Relaxed crystal structures

NaYSi2O6 (P21/c), relaxed in r2SCAN:
{"group": "P2_1/c", "cell": {"a": 5.411, "b": 13.73, "c": 7.6, "beta": 109.7}, "sites": [["Na", "4e", 0.1347, 0.2287, 0.0519], ["Y", "4e", 0.0179, 0.5069, 0.752], ["Si", "4e", 0.4192, 0.637, 0.0673], ["Si", "4e", 0.4297, 0.6406, 0.6431], ["O", "4e", 0.2007, 0.5615, 0.0808], ["O", "4e", 0.2124, 0.5668, 0.5152], ["O", "4e", 0.2659, 0.1355, 0.8327], ["O", "4e", 0.2846, 0.1232, 0.3022], ["O", "4e", 0.3167, 0.7484, 0.0816], ["O", "4e", 0.3867, 0.6222, 0.8452]]}

Y2BeB2O7 (P-421m), relaxed in r2SCAN:
{"group": "P-42_1m", "cell": {"a": 7.1, "c": 4.601}, "sites": [["Y", "4e", 0.3332, 0.1668, 0.509], ["Be", "2a", 0, 0, 0], ["B", "4e", 0.1386, 0.3614, 0.9443], ["O", "2c", 0.5, 0, 0.1726], ["O", "4e", 0.1383, 0.3617, 0.2563], ["O", "8f", 0.078, 0.1795, 0.8052]]}
